Relaxed structures from a DFT study of an adlayer of atomic N on Rh(211)

They can include metastable forms and reference structures, such as a clean host or a free molecule. Learned potentials proposed many of the starting structures, and made any amorphous part.

A slab (NRh72), relaxed in rev-vdW-DF2 with the first 36 atoms held:
73
Lattice="10.4379 0 0 -2.0876 10.227 0 0 0 25" pbc="T T F"
Rh 9.394 0.852 6
Rh 7.307 2.557 6
Rh 5.219 4.261 6
Rh 3.131 5.966 6
Rh 1.044 7.67 6
Rh -1.044 9.375 6
Rh 3.479 0 6.778
Rh 1.392 1.704 6.778
Rh -0.696 3.409 6.778
Rh 7.654 5.114 6.778
Rh 5.567 6.818 6.778
Rh 3.479 8.523 6.778
Rh 5.915 0.852 7.556
Rh 3.827 2.557 7.556
Rh 1.74 4.261 7.556
Rh -0.348 5.966 7.556
Rh 8.002 7.67 7.556
Rh 5.915 9.375 7.556
Rh 0 0 8.334
Rh 8.35 1.704 8.334
Rh 6.263 3.409 8.334
Rh 4.175 5.114 8.334
Rh 2.088 6.818 8.334
Rh 0 8.523 8.334
Rh 2.436 0.852 9.112
Rh 0.348 2.557 9.112
Rh 8.698 4.261 9.112
Rh 6.611 5.966 9.112
Rh 4.523 7.67 9.112
Rh 2.436 9.375 9.112
Rh 6.959 0 9.89
Rh 4.871 1.704 9.89
Rh 2.783 3.409 9.89
Rh 0.696 5.114 9.89
Rh -1.392 6.818 9.89
Rh 6.959 8.523 9.89
Rh 1.038 7.663 10.644
Rh 9.381 0.837 10.656
Rh 7.298 2.546 10.659
Rh 5.207 4.245 10.656
Rh 3.118 5.951 10.653
Rh -1.055 9.358 10.653
Rh 1.37 1.678 11.39
Rh 9.723 3.391 11.415
Rh 7.641 5.091 11.415
Rh 5.545 6.791 11.39
Rh 3.463 8.504 11.391
Rh 1.376 10.207 11.391
Rh 5.912 0.848 12.174
Rh 3.824 2.553 12.178
Rh 1.721 4.263 12.189
Rh -0.341 5.974 12.164
Rh 8.007 7.652 12.189
Rh 5.912 9.371 12.178
Rh 4.156 5.109 13.029
Rh 2.084 6.83 13.02
Rh 0.012 8.521 13.02
Rh 8.35 10.207 13.029
Rh 8.353 1.691 13.053
Rh 6.249 3.409 13.053
Rh 2.437 0.831 13.691
Rh 0.365 2.494 13.683
Rh 6.546 5.971 13.683
Rh 4.502 7.667 13.691
Rh 2.43 9.368 13.695
Rh 8.647 4.199 13.75
Rh 4.842 1.661 14.415
Rh 2.761 3.339 14.425
Rh 6.894 8.487 14.425
Rh 4.834 10.19 14.415
Rh 0.792 5.095 14.495
Rh 9.008 6.909 14.495
N -0.964 5.212 15.143

A slab (NRh72), relaxed in rev-vdW-DF2 with the first 36 atoms held:
73
Lattice="10.4379 0 0 -2.0876 10.227 0 0 0 25" pbc="T T F"
Rh 9.394 0.852 6
Rh 7.307 2.557 6
Rh 5.219 4.261 6
Rh 3.131 5.966 6
Rh 1.044 7.67 6
Rh -1.044 9.375 6
Rh 3.479 0 6.778
Rh 1.392 1.704 6.778
Rh -0.696 3.409 6.778
Rh 7.654 5.114 6.778
Rh 5.567 6.818 6.778
Rh 3.479 8.523 6.778
Rh 5.915 0.852 7.556
Rh 3.827 2.557 7.556
Rh 1.74 4.261 7.556
Rh -0.348 5.966 7.556
Rh 8.002 7.67 7.556
Rh 5.915 9.375 7.556
Rh 0 0 8.334
Rh 8.35 1.704 8.334
Rh 6.263 3.409 8.334
Rh 4.175 5.114 8.334
Rh 2.088 6.818 8.334
Rh 0 8.523 8.334
Rh 2.436 0.852 9.112
Rh 0.348 2.557 9.112
Rh 8.698 4.261 9.112
Rh 6.611 5.966 9.112
Rh 4.523 7.67 9.112
Rh 2.436 9.375 9.112
Rh 6.959 0 9.89
Rh 4.871 1.704 9.89
Rh 2.783 3.409 9.89
Rh 0.696 5.114 9.89
Rh -1.392 6.818 9.89
Rh 6.959 8.523 9.89
Rh 9.388 0.844 10.647
Rh 7.298 2.54 10.646
Rh 1.03 7.659 10.646
Rh -1.051 9.367 10.647
Rh 5.208 4.251 10.667
Rh 3.124 5.953 10.667
Rh 1.372 1.681 11.387
Rh 9.718 3.385 11.398
Rh 7.621 5.095 11.411
Rh 5.557 6.806 11.375
Rh 3.468 8.486 11.411
Rh 1.373 10.199 11.398
Rh 5.911 0.845 12.171
Rh 3.821 2.554 12.184
Rh 1.738 4.255 12.184
Rh -0.355 5.96 12.171
Rh 7.993 7.672 12.178
Rh 5.918 9.366 12.178
Rh 0.003 0.004 13.03
Rh 8.356 1.695 13.038
Rh 6.284 3.359 13.01
Rh 2.034 6.829 13.01
Rh -0.01 8.526 13.038
Rh 4.15 5.083 13.09
Rh 2.418 0.835 13.69
Rh 0.335 2.536 13.69
Rh 8.698 4.24 13.706
Rh 2.415 9.371 13.706
Rh 6.677 5.955 13.797
Rh 4.499 7.732 13.797
Rh 4.827 1.664 14.416
Rh 2.71 3.319 14.44
Rh 0.666 5.062 14.416
Rh 9.049 6.783 14.421
Rh 6.998 8.571 14.431
Rh 4.836 10.223 14.421
N 4.943 6.054 14.545

A slab (N4Rh72), relaxed in rev-vdW-DF2 with the first 36 atoms held:
76
Lattice="10.4379 0 0 -2.0876 10.227 0 0 0 25" pbc="T T F"
Rh 9.394 0.852 6
Rh 7.307 2.557 6
Rh 5.219 4.261 6
Rh 3.131 5.966 6
Rh 1.044 7.67 6
Rh -1.044 9.375 6
Rh 3.479 0 6.778
Rh 1.392 1.704 6.778
Rh -0.696 3.409 6.778
Rh 7.654 5.114 6.778
Rh 5.567 6.818 6.778
Rh 3.479 8.523 6.778
Rh 5.915 0.852 7.556
Rh 3.827 2.557 7.556
Rh 1.74 4.261 7.556
Rh -0.348 5.966 7.556
Rh 8.002 7.67 7.556
Rh 5.915 9.375 7.556
Rh 0 0 8.334
Rh 8.35 1.704 8.334
Rh 6.263 3.409 8.334
Rh 4.175 5.114 8.334
Rh 2.088 6.818 8.334
Rh 0 8.523 8.334
Rh 2.436 0.852 9.112
Rh 0.348 2.557 9.112
Rh 8.698 4.261 9.112
Rh 6.611 5.966 9.112
Rh 4.523 7.67 9.112
Rh 2.436 9.375 9.112
Rh 6.959 0 9.89
Rh 4.871 1.704 9.89
Rh 2.783 3.409 9.89
Rh 0.696 5.114 9.89
Rh -1.392 6.818 9.89
Rh 6.959 8.523 9.89
Rh 9.385 0.84 10.636
Rh 3.122 5.954 10.642
Rh 7.302 2.542 10.656
Rh 5.21 4.246 10.653
Rh 1.031 7.659 10.653
Rh -1.057 9.367 10.656
Rh 1.369 1.684 11.419
Rh 9.728 3.382 11.419
Rh 7.638 5.104 11.409
Rh 5.557 6.797 11.411
Rh 3.461 8.508 11.411
Rh 1.386 10.208 11.409
Rh 5.91 0.858 12.151
Rh 3.818 2.546 12.206
Rh 1.746 4.268 12.161
Rh -0.356 5.954 12.206
Rh 8.009 7.666 12.151
Rh 5.889 9.342 12.163
Rh 6.278 3.389 13.022
Rh 4.168 5.11 13.013
Rh 2.086 6.809 13.014
Rh -0.022 8.533 13.022
Rh -0.001 0.022 13.104
Rh 8.373 1.708 13.104
Rh 2.433 0.821 13.684
Rh 8.669 4.252 13.684
Rh 4.475 7.611 13.676
Rh 0.354 2.563 13.787
Rh 6.554 5.894 13.767
Rh 2.377 9.304 13.767
N 8.973 0.336 14.487
Rh 4.859 1.765 14.498
Rh 2.867 3.421 14.505
Rh 0.691 5.197 14.505
Rh -1.329 6.819 14.498
Rh 6.93 8.53 14.511
Rh 4.885 10.2 14.511
N 5.205 0.061 15.217
N 1.142 3.528 15.239
N 7.37 6.816 15.217

A slab (N4Rh72), relaxed in rev-vdW-DF2 with the first 36 atoms held:
76
Lattice="10.4379 0 0 -2.0876 10.227 0 0 0 25" pbc="T T F"
Rh 9.394 0.852 6
Rh 7.307 2.557 6
Rh 5.219 4.261 6
Rh 3.131 5.966 6
Rh 1.044 7.67 6
Rh -1.044 9.375 6
Rh 3.479 0 6.778
Rh 1.392 1.704 6.778
Rh -0.696 3.409 6.778
Rh 7.654 5.114 6.778
Rh 5.567 6.818 6.778
Rh 3.479 8.523 6.778
Rh 5.915 0.852 7.556
Rh 3.827 2.557 7.556
Rh 1.74 4.261 7.556
Rh -0.348 5.966 7.556
Rh 8.002 7.67 7.556
Rh 5.915 9.375 7.556
Rh 0 0 8.334
Rh 8.35 1.704 8.334
Rh 6.263 3.409 8.334
Rh 4.175 5.114 8.334
Rh 2.088 6.818 8.334
Rh 0 8.523 8.334
Rh 2.436 0.852 9.112
Rh 0.348 2.557 9.112
Rh 8.698 4.261 9.112
Rh 6.611 5.966 9.112
Rh 4.523 7.67 9.112
Rh 2.436 9.375 9.112
Rh 6.959 0 9.89
Rh 4.871 1.704 9.89
Rh 2.783 3.409 9.89
Rh 0.696 5.114 9.89
Rh -1.392 6.818 9.89
Rh 6.959 8.523 9.89
Rh 7.298 2.546 10.647
Rh 3.132 5.95 10.634
Rh 1.036 7.66 10.613
Rh -1.06 9.372 10.634
Rh 9.382 0.841 10.655
Rh 5.211 4.247 10.655
Rh 1.379 1.694 11.41
Rh 9.731 3.39 11.411
Rh 7.638 5.099 11.411
Rh 5.559 6.804 11.41
Rh 3.455 8.511 11.426
Rh 1.385 10.201 11.426
Rh 5.901 0.835 12.178
Rh 3.826 2.539 12.209
Rh 1.754 4.261 12.159
Rh -0.377 5.93 12.189
Rh 7.999 7.684 12.159
Rh 5.898 9.37 12.209
Rh 8.338 1.704 13.029
Rh 6.265 3.397 13.029
Rh 4.168 5.126 13.023
Rh 2.105 6.796 12.996
Rh -0.025 8.536 12.996
Rh -2.074 10.223 13.023
Rh 2.415 0.857 13.692
Rh 8.68 4.239 13.695
Rh 4.532 7.651 13.692
Rh 0.292 2.504 13.75
Rh 6.57 5.901 13.75
Rh 2.244 9.14 14.182
N 0.945 7.55 14.409
Rh 4.849 1.735 14.493
Rh 2.854 3.421 14.495
Rh 6.956 8.594 14.495
Rh 4.905 10.211 14.493
Rh 0.732 5.221 14.56
Rh -1.293 6.875 14.56
N 1.091 3.493 15.17
N 7.38 6.881 15.17
N 5.304 0.104 15.295

A slab (N4Rh72), relaxed in rev-vdW-DF2 with the first 36 atoms held:
76
Lattice="10.4379 0 0 -2.0876 10.227 0 0 0 25" pbc="T T F"
Rh 9.394 0.852 6
Rh 7.307 2.557 6
Rh 5.219 4.261 6
Rh 3.131 5.966 6
Rh 1.044 7.67 6
Rh -1.044 9.375 6
Rh 3.479 0 6.778
Rh 1.392 1.704 6.778
Rh -0.696 3.409 6.778
Rh 7.654 5.114 6.778
Rh 5.567 6.818 6.778
Rh 3.479 8.523 6.778
Rh 5.915 0.852 7.556
Rh 3.827 2.557 7.556
Rh 1.74 4.261 7.556
Rh -0.348 5.966 7.556
Rh 8.002 7.67 7.556
Rh 5.915 9.375 7.556
Rh 0 0 8.334
Rh 8.35 1.704 8.334
Rh 6.263 3.409 8.334
Rh 4.175 5.114 8.334
Rh 2.088 6.818 8.334
Rh 0 8.523 8.334
Rh 2.436 0.852 9.112
Rh 0.348 2.557 9.112
Rh 8.698 4.261 9.112
Rh 6.611 5.966 9.112
Rh 4.523 7.67 9.112
Rh 2.436 9.375 9.112
Rh 6.959 0 9.89
Rh 4.871 1.704 9.89
Rh 2.783 3.409 9.89
Rh 0.696 5.114 9.89
Rh -1.392 6.818 9.89
Rh 6.959 8.523 9.89
Rh 9.388 0.843 10.637
Rh 7.305 2.555 10.636
Rh 5.211 4.254 10.637
Rh 1.039 7.664 10.642
Rh 3.123 5.953 10.652
Rh -1.055 9.364 10.652
Rh 1.384 1.688 11.403
Rh 9.726 3.398 11.405
Rh 7.647 5.096 11.405
Rh 5.552 6.807 11.403
Rh 3.475 8.513 11.406
Rh 1.384 10.221 11.406
Rh 5.912 0.849 12.193
Rh 3.834 2.565 12.158
Rh 1.728 4.252 12.208
Rh -0.36 5.951 12.158
Rh 7.996 7.657 12.208
Rh 5.922 9.383 12.158
Rh 0 0.003 13.017
Rh 8.343 1.679 13.01
Rh 6.239 3.396 13.011
Rh 4.178 5.114 13.017
Rh 2.075 6.774 13.112
Rh -0.04 8.501 13.112
Rh 0.307 2.523 13.668
Rh 6.586 5.918 13.668
Rh 2.373 0.839 13.753
Rh 8.61 4.153 13.758
Rh 4.522 7.606 13.752
Rh 2.405 9.337 13.794
N 1.279 7.958 14.428
Rh 6.943 0.041 14.487
Rh 4.914 1.697 14.487
Rh 2.77 3.505 14.501
Rh 0.675 5.029 14.526
Rh 8.968 6.78 14.526
Rh 7.056 8.529 14.501
N 3.167 1.807 15.186
N 9.365 5.077 15.235
N 5.314 8.578 15.186

A slab (N4Rh72), relaxed in rev-vdW-DF2 with the first 36 atoms held:
76
Lattice="10.4379 0 0 -2.0876 10.227 0 0 0 25" pbc="T T F"
Rh 9.394 0.852 6
Rh 7.307 2.557 6
Rh 5.219 4.261 6
Rh 3.131 5.966 6
Rh 1.044 7.67 6
Rh -1.044 9.375 6
Rh 3.479 0 6.778
Rh 1.392 1.704 6.778
Rh -0.696 3.409 6.778
Rh 7.654 5.114 6.778
Rh 5.567 6.818 6.778
Rh 3.479 8.523 6.778
Rh 5.915 0.852 7.556
Rh 3.827 2.557 7.556
Rh 1.74 4.261 7.556
Rh -0.348 5.966 7.556
Rh 8.002 7.67 7.556
Rh 5.915 9.375 7.556
Rh 0 0 8.334
Rh 8.35 1.704 8.334
Rh 6.263 3.409 8.334
Rh 4.175 5.114 8.334
Rh 2.088 6.818 8.334
Rh 0 8.523 8.334
Rh 2.436 0.852 9.112
Rh 0.348 2.557 9.112
Rh 8.698 4.261 9.112
Rh 6.611 5.966 9.112
Rh 4.523 7.67 9.112
Rh 2.436 9.375 9.112
Rh 6.959 0 9.89
Rh 4.871 1.704 9.89
Rh 2.783 3.409 9.89
Rh 0.696 5.114 9.89
Rh -1.392 6.818 9.89
Rh 6.959 8.523 9.89
Rh 9.389 0.848 10.636
Rh 7.297 2.542 10.642
Rh 1.036 7.664 10.636
Rh -1.05 9.365 10.647
Rh 5.218 4.254 10.654
Rh 3.122 5.956 10.662
Rh 1.385 1.684 11.403
Rh 9.724 3.4 11.407
Rh 7.639 5.103 11.424
Rh 5.561 6.817 11.386
Rh 3.482 8.489 11.436
Rh 1.376 10.213 11.414
Rh 5.899 0.825 12.201
Rh 3.828 2.556 12.163
Rh 1.716 4.242 12.21
Rh -0.346 5.976 12.16
Rh 7.985 7.667 12.212
Rh 5.922 9.377 12.168
Rh 10.434 0.001 13.007
Rh 8.363 1.7 13.007
Rh 6.269 3.356 13.005
Rh 4.123 5.053 13.037
Rh 2.043 6.833 13.004
Rh -0.005 8.513 13.024
Rh 0.314 2.513 13.672
Rh 2.408 9.339 13.69
Rh 2.371 0.769 13.764
Rh 8.65 4.189 13.759
Rh 6.625 5.932 13.773
Rh 4.502 7.67 13.896
Rh 6.959 0.144 14.503
Rh 4.888 1.69 14.493
Rh 2.709 3.397 14.521
Rh 0.759 5.108 14.5
N 4.921 5.895 14.542
Rh -1.401 6.866 14.5
Rh 7.05 8.596 14.525
N 3.153 1.712 15.229
N -0.983 5.164 15.195
N 5.359 8.766 15.294

A slab (N6Rh72), relaxed in rev-vdW-DF2 with the first 36 atoms held:
78
Lattice="10.4379 0 0 -2.0876 10.227 0 0 0 25" pbc="T T F"
Rh 9.394 0.852 6
Rh 7.307 2.557 6
Rh 5.219 4.261 6
Rh 3.131 5.966 6
Rh 1.044 7.67 6
Rh -1.044 9.375 6
Rh 3.479 0 6.778
Rh 1.392 1.704 6.778
Rh -0.696 3.409 6.778
Rh 7.654 5.114 6.778
Rh 5.567 6.818 6.778
Rh 3.479 8.523 6.778
Rh 5.915 0.852 7.556
Rh 3.827 2.557 7.556
Rh 1.74 4.261 7.556
Rh -0.348 5.966 7.556
Rh 8.002 7.67 7.556
Rh 5.915 9.375 7.556
Rh 0 0 8.334
Rh 8.35 1.704 8.334
Rh 6.263 3.409 8.334
Rh 4.175 5.114 8.334
Rh 2.088 6.818 8.334
Rh 0 8.523 8.334
Rh 2.436 0.852 9.112
Rh 0.348 2.557 9.112
Rh 8.698 4.261 9.112
Rh 6.611 5.966 9.112
Rh 4.523 7.67 9.112
Rh 2.436 9.375 9.112
Rh 6.959 0 9.89
Rh 4.871 1.704 9.89
Rh 2.783 3.409 9.89
Rh 0.696 5.114 9.89
Rh -1.392 6.818 9.89
Rh 6.959 8.523 9.89
Rh 5.202 4.24 10.63
Rh -1.061 9.354 10.63
Rh 9.385 0.845 10.66
Rh 7.301 2.546 10.66
Rh 3.122 5.958 10.659
Rh 1.039 7.66 10.66
Rh 1.368 1.684 11.415
Rh 9.734 3.399 11.432
Rh 7.64 5.087 11.415
Rh 5.543 6.798 11.415
Rh 3.471 8.512 11.432
Rh 1.377 10.2 11.415
Rh 5.935 0.842 12.163
Rh 3.799 2.522 12.156
Rh 1.726 4.279 12.163
Rh -0.328 5.956 12.163
Rh 7.974 7.636 12.156
Rh 5.901 9.393 12.163
Rh 8.339 1.691 13.063
Rh 6.258 3.421 13.058
Rh 4.188 5.111 13.058
Rh 2.076 6.804 13.063
Rh -0.006 8.535 13.058
Rh -2.074 10.224 13.058
Rh 2.431 0.847 13.699
Rh 6.606 5.96 13.7
Rh 0.324 2.49 13.782
Rh 8.638 4.226 13.783
Rh 4.5 7.604 13.783
Rh 2.375 9.338 13.782
Rh 4.865 1.773 14.51
Rh 2.851 3.417 14.51
N 4.872 3.836 14.491
Rh -1.397 6.886 14.51
Rh 7.026 8.53 14.511
N -1.393 8.947 14.492
Rh 0.682 5.096 14.564
Rh 4.857 10.21 14.565
N 5.133 0.075 15.258
N 1.134 3.34 15.258
N 9.309 5.188 15.26
N 5.309 8.454 15.26

A slab (N6Rh72), relaxed in rev-vdW-DF2 with the first 36 atoms held:
78
Lattice="10.4379 0 0 -2.0876 10.227 0 0 0 25" pbc="T T F"
Rh 9.394 0.852 6
Rh 7.307 2.557 6
Rh 5.219 4.261 6
Rh 3.131 5.966 6
Rh 1.044 7.67 6
Rh -1.044 9.375 6
Rh 3.479 0 6.778
Rh 1.392 1.704 6.778
Rh -0.696 3.409 6.778
Rh 7.654 5.114 6.778
Rh 5.567 6.818 6.778
Rh 3.479 8.523 6.778
Rh 5.915 0.852 7.556
Rh 3.827 2.557 7.556
Rh 1.74 4.261 7.556
Rh -0.348 5.966 7.556
Rh 8.002 7.67 7.556
Rh 5.915 9.375 7.556
Rh 0 0 8.334
Rh 8.35 1.704 8.334
Rh 6.263 3.409 8.334
Rh 4.175 5.114 8.334
Rh 2.088 6.818 8.334
Rh 0 8.523 8.334
Rh 2.436 0.852 9.112
Rh 0.348 2.557 9.112
Rh 8.698 4.261 9.112
Rh 6.611 5.966 9.112
Rh 4.523 7.67 9.112
Rh 2.436 9.375 9.112
Rh 6.959 0 9.89
Rh 4.871 1.704 9.89
Rh 2.783 3.409 9.89
Rh 0.696 5.114 9.89
Rh -1.392 6.818 9.89
Rh 6.959 8.523 9.89
Rh 5.211 4.252 10.637
Rh 3.122 5.961 10.644
Rh 1.035 7.666 10.646
Rh -1.044 9.375 10.614
Rh 9.389 0.846 10.654
Rh 7.303 2.546 10.654
Rh 1.37 1.682 11.43
Rh 9.736 3.41 11.385
Rh 7.658 5.089 11.434
Rh 5.557 6.806 11.414
Rh 3.477 8.503 11.402
Rh 1.37 10.207 11.415
Rh 5.901 0.849 12.21
Rh 3.809 2.541 12.156
Rh 1.736 4.263 12.204
Rh -0.335 5.963 12.161
Rh 7.987 7.64 12.151
Rh 5.912 9.377 12.152
Rh 8.323 1.663 13.035
Rh 2.09 6.842 13.007
Rh -2.062 10.178 13.044
Rh 6.223 3.388 13.088
Rh 4.134 5.112 13.1
Rh 0.011 8.538 13.074
Rh 2.425 9.346 13.678
Rh 2.42 0.813 13.804
Rh 0.378 2.527 13.774
Rh 6.572 5.902 13.811
Rh 4.467 7.648 13.775
Rh 8.742 4.257 13.892
N 5.423 4.537 14.434
Rh 6.906 0.034 14.53
Rh 4.899 1.637 14.546
Rh 2.734 3.402 14.541
Rh 0.853 5.194 14.535
Rh 9.017 6.884 14.53
Rh 6.97 8.502 14.514
N -1.46 8.893 14.489
N 9.124 2.477 14.56
N 3.179 1.726 15.297
N -0.821 5.288 15.324
N 5.213 8.573 15.254

A slab (N6Rh72), relaxed in rev-vdW-DF2 with the first 36 atoms held:
78
Lattice="10.4379 0 0 -2.0876 10.227 0 0 0 25" pbc="T T F"
Rh 9.394 0.852 6
Rh 7.307 2.557 6
Rh 5.219 4.261 6
Rh 3.131 5.966 6
Rh 1.044 7.67 6
Rh -1.044 9.375 6
Rh 3.479 0 6.778
Rh 1.392 1.704 6.778
Rh -0.696 3.409 6.778
Rh 7.654 5.114 6.778
Rh 5.567 6.818 6.778
Rh 3.479 8.523 6.778
Rh 5.915 0.852 7.556
Rh 3.827 2.557 7.556
Rh 1.74 4.261 7.556
Rh -0.348 5.966 7.556
Rh 8.002 7.67 7.556
Rh 5.915 9.375 7.556
Rh 0 0 8.334
Rh 8.35 1.704 8.334
Rh 6.263 3.409 8.334
Rh 4.175 5.114 8.334
Rh 2.088 6.818 8.334
Rh 0 8.523 8.334
Rh 2.436 0.852 9.112
Rh 0.348 2.557 9.112
Rh 8.698 4.261 9.112
Rh 6.611 5.966 9.112
Rh 4.523 7.67 9.112
Rh 2.436 9.375 9.112
Rh 6.959 0 9.89
Rh 4.871 1.704 9.89
Rh 2.783 3.409 9.89
Rh 0.696 5.114 9.89
Rh -1.392 6.818 9.89
Rh 6.959 8.523 9.89
Rh 9.386 0.835 10.65
Rh 7.302 2.541 10.646
Rh 3.119 5.955 10.647
Rh -1.04 9.374 10.62
Rh 5.207 4.25 10.652
Rh 1.035 7.651 10.675
Rh 1.375 1.678 11.419
Rh 9.725 3.398 11.407
Rh 7.65 5.101 11.405
Rh 5.553 6.802 11.42
Rh 3.465 8.496 11.424
Rh 1.366 10.206 11.418
Rh -0.357 5.963 12.137
Rh 7.987 7.662 12.148
Rh 5.909 0.851 12.203
Rh 3.808 2.531 12.154
Rh 1.726 4.235 12.165
Rh 5.91 9.383 12.152
Rh 8.367 1.704 13.009
Rh 6.253 3.367 13.083
Rh 2.125 6.822 13.129
Rh 0.007 8.534 13.092
Rh -2.064 10.221 13.079
Rh 4.152 5.109 13.152
Rh 0.296 2.517 13.676
Rh 2.425 9.378 13.688
Rh 2.404 0.849 13.815
Rh 8.681 4.19 13.794
Rh 6.587 5.934 13.802
Rh 4.52 7.722 13.791
N 5.543 4.526 14.438
Rh 6.957 0.154 14.52
Rh 4.868 1.662 14.536
Rh 0.671 5.117 14.502
Rh 9.014 6.826 14.506
Rh 6.999 8.513 14.535
N -1.437 8.859 14.479
Rh 2.696 3.445 14.566
N 2.586 5.479 14.589
N 5.244 8.7 15.247
N 3.149 1.759 15.311
N 9.36 5.114 15.297

A slab (N6Rh72), relaxed in rev-vdW-DF2 with the first 36 atoms held:
78
Lattice="10.4379 0 0 -2.0876 10.227 0 0 0 25" pbc="T T F"
Rh 9.394 0.852 6
Rh 7.307 2.557 6
Rh 5.219 4.261 6
Rh 3.131 5.966 6
Rh 1.044 7.67 6
Rh -1.044 9.375 6
Rh 3.479 0 6.778
Rh 1.392 1.704 6.778
Rh -0.696 3.409 6.778
Rh 7.654 5.114 6.778
Rh 5.567 6.818 6.778
Rh 3.479 8.523 6.778
Rh 5.915 0.852 7.556
Rh 3.827 2.557 7.556
Rh 1.74 4.261 7.556
Rh -0.348 5.966 7.556
Rh 8.002 7.67 7.556
Rh 5.915 9.375 7.556
Rh 0 0 8.334
Rh 8.35 1.704 8.334
Rh 6.263 3.409 8.334
Rh 4.175 5.114 8.334
Rh 2.088 6.818 8.334
Rh 0 8.523 8.334
Rh 2.436 0.852 9.112
Rh 0.348 2.557 9.112
Rh 8.698 4.261 9.112
Rh 6.611 5.966 9.112
Rh 4.523 7.67 9.112
Rh 2.436 9.375 9.112
Rh 6.959 0 9.89
Rh 4.871 1.704 9.89
Rh 2.783 3.409 9.89
Rh 0.696 5.114 9.89
Rh -1.392 6.818 9.89
Rh 6.959 8.523 9.89
Rh 5.203 4.244 10.63
Rh -1.06 9.354 10.625
Rh 9.384 0.843 10.662
Rh 7.297 2.551 10.673
Rh 3.123 5.957 10.657
Rh 1.04 7.667 10.654
Rh 1.362 1.681 11.407
Rh 9.73 3.407 11.393
Rh 7.65 5.075 11.439
Rh 5.548 6.79 11.418
Rh 3.471 8.509 11.424
Rh 1.376 10.2 11.421
Rh 3.806 2.522 12.146
Rh 5.923 0.841 12.171
Rh 1.705 4.269 12.181
Rh -0.334 5.958 12.162
Rh 7.984 7.625 12.156
Rh 5.899 9.384 12.167
Rh 2.09 6.836 13.027
Rh -2.057 10.192 13.038
Rh 8.301 1.649 13.076
Rh 6.225 3.431 13.079
Rh 4.19 5.133 13.069
Rh 0.009 8.551 13.06
Rh 2.417 0.882 13.715
Rh 6.627 5.955 13.701
Rh 0.408 2.52 13.774
Rh 4.512 7.598 13.784
Rh 2.367 9.343 13.79
Rh 8.717 4.264 13.901
Rh 4.838 1.75 14.527
Rh 2.799 3.442 14.47
N 4.758 3.801 14.49
Rh 0.853 5.138 14.528
Rh -1.361 6.891 14.532
Rh 7.031 8.518 14.508
N -1.407 8.922 14.502
N 9.148 2.485 14.559
Rh 4.822 10.158 14.597
N 5.106 0.058 15.291
N -0.812 5.289 15.338
N 5.317 8.416 15.283

A slab (N8Rh72), relaxed in rev-vdW-DF2 with the first 36 atoms held:
80
Lattice="10.4379 0 0 -2.0876 10.227 0 0 0 25" pbc="T T F"
Rh 9.394 0.852 6
Rh 7.307 2.557 6
Rh 5.219 4.261 6
Rh 3.131 5.966 6
Rh 1.044 7.67 6
Rh -1.044 9.375 6
Rh 3.479 0 6.778
Rh 1.392 1.704 6.778
Rh -0.696 3.409 6.778
Rh 7.654 5.114 6.778
Rh 5.567 6.818 6.778
Rh 3.479 8.523 6.778
Rh 5.915 0.852 7.556
Rh 3.827 2.557 7.556
Rh 1.74 4.261 7.556
Rh -0.348 5.966 7.556
Rh 8.002 7.67 7.556
Rh 5.915 9.375 7.556
Rh 0 0 8.334
Rh 8.35 1.704 8.334
Rh 6.263 3.409 8.334
Rh 4.175 5.114 8.334
Rh 2.088 6.818 8.334
Rh 0 8.523 8.334
Rh 2.436 0.852 9.112
Rh 0.348 2.557 9.112
Rh 8.698 4.261 9.112
Rh 6.611 5.966 9.112
Rh 4.523 7.67 9.112
Rh 2.436 9.375 9.112
Rh 6.959 0 9.89
Rh 4.871 1.704 9.89
Rh 2.783 3.409 9.89
Rh 0.696 5.114 9.89
Rh -1.392 6.818 9.89
Rh 6.959 8.523 9.89
Rh 7.307 2.548 10.645
Rh 5.208 4.25 10.648
Rh 3.123 5.961 10.645
Rh -1.039 9.374 10.616
Rh 9.386 0.841 10.657
Rh 1.039 7.66 10.674
Rh 1.364 1.683 11.428
Rh 9.733 3.411 11.39
Rh 7.666 5.092 11.422
Rh 5.554 6.797 11.42
Rh 3.469 8.505 11.431
Rh 1.378 10.211 11.432
Rh -0.355 5.961 12.144
Rh 7.987 7.644 12.138
Rh 5.917 0.87 12.187
Rh 3.804 2.523 12.159
Rh 1.714 4.251 12.16
Rh 5.902 9.375 12.157
Rh 8.305 1.648 13.034
Rh -2.057 10.165 13.03
Rh 6.233 3.373 13.067
Rh 4.164 5.1 13.14
Rh 2.143 6.819 13.09
Rh 0.018 8.542 13.085
Rh 2.382 0.879 13.815
Rh 0.311 2.51 13.767
Rh 6.606 5.899 13.803
Rh 4.562 7.669 13.795
Rh 2.401 9.346 13.787
Rh 8.708 4.231 13.956
N 5.525 4.495 14.448
Rh 0.684 5.222 14.538
Rh 9.033 6.874 14.509
Rh 7.031 8.497 14.521
N -1.409 8.885 14.509
Rh 4.816 1.735 14.622
N 9.075 2.436 14.591
Rh 2.657 3.5 14.553
N 2.603 5.521 14.605
Rh 4.869 10.21 14.598
N 2.992 1.825 15.326
N 5.335 8.462 15.318
N 3.09 10.222 15.292
N -0.986 5.285 15.438
